Relaxed crystal structures

Mg2HfZrO6 (R3), relaxed in r2SCAN:
{"group": "R3", "cell": {"a": 5.275, "c": 14.226}, "sites": [["Mg", "3a", 0, 0, 0], ["Mg", "3a", 0, 0, 0.4988], ["Zr", "3a", 0, 0, 0.2112], ["Hf", "3a", 0, 0, 0.71], ["O", "9b", 0.034, 0.3647, 0.2729], ["O", "9b", 0.6388, 0.9668, 0.7724]]}

Li4ZrO4 (Cmcm), relaxed in r2SCAN:
{"group": "Cmcm", "cell": {"a": 8.162, "b": 7.287, "c": 6.401}, "sites": [["Zr", "4c", 0, 0.3481, 0.25], ["Li", "8e", 0.1563, 0, 0], ["Li", "8g", 0.3576, 0.2447, 0.25], ["O", "8f", 0, 0.2044, -0.0112], ["O", "8g", 0.211, 0.4836, 0.25]]}

CaZr(BO3)2 (R-3), relaxed in r2SCAN:
{"group": "R-3", "cell": {"a": 4.938, "c": 16.123}, "sites": [["Ca", "3a", 0, 0, 0], ["Zr", "3b", 0, 0, 0.5], ["B", "6c", 0, 0, 0.2436], ["O", "18f", 0.2607, -0.033, 0.2441]]}

Na3LiZr2O6 (C2/m), relaxed in r2SCAN:
{"group": "C2/m", "cell": {"a": 5.528, "b": 9.555, "c": 5.72, "beta": 108.82}, "sites": [["Zr", "4g", 0, 0.1675, 0], ["Li", "2b", 0, 0.5, 0], ["Na", "2c", 0, 0, 0.5], ["Na", "4h", 0, 0.6569, 0.5], ["O", "4i", 0.2137, 0, 0.2107], ["O", "8j", 0.2489, 0.3215, 0.2104]]}

La2MgZrO6 (P21/c), relaxed in r2SCAN:
{"group": "P2_1/n", "cell": {"a": 5.672, "b": 5.782, "c": 8.089, "beta": 90.27}, "sites": [["La", "4e", 0.9889, 0.0432, 0.2512], ["Mg", "2b", 0.5, 0, 0], ["Zr", "2c", 0.5, 0, 0.5], ["O", "4e", 0.0973, 0.4686, 0.2493], ["O", "4e", 0.7052, 0.2962, 0.0503], ["O", "4e", 0.7042, 0.2937, 0.447]]}

Ca2HfZrO6 (P21/c), relaxed in r2SCAN:
{"group": "P2_1/n", "cell": {"a": 5.567, "b": 5.753, "c": 7.99, "beta": 90.02}, "sites": [["Ca", "4e", 0.9866, 0.051, 0.2499], ["Hf", "2b", 0.5, 0, 0], ["Zr", "2c", 0.5, 0, 0.5], ["O", "4e", 0.106, 0.4599, 0.2511], ["O", "4e", 0.6971, 0.2984, 0.0564], ["O", "4e", 0.6992, 0.3002, 0.444]]}
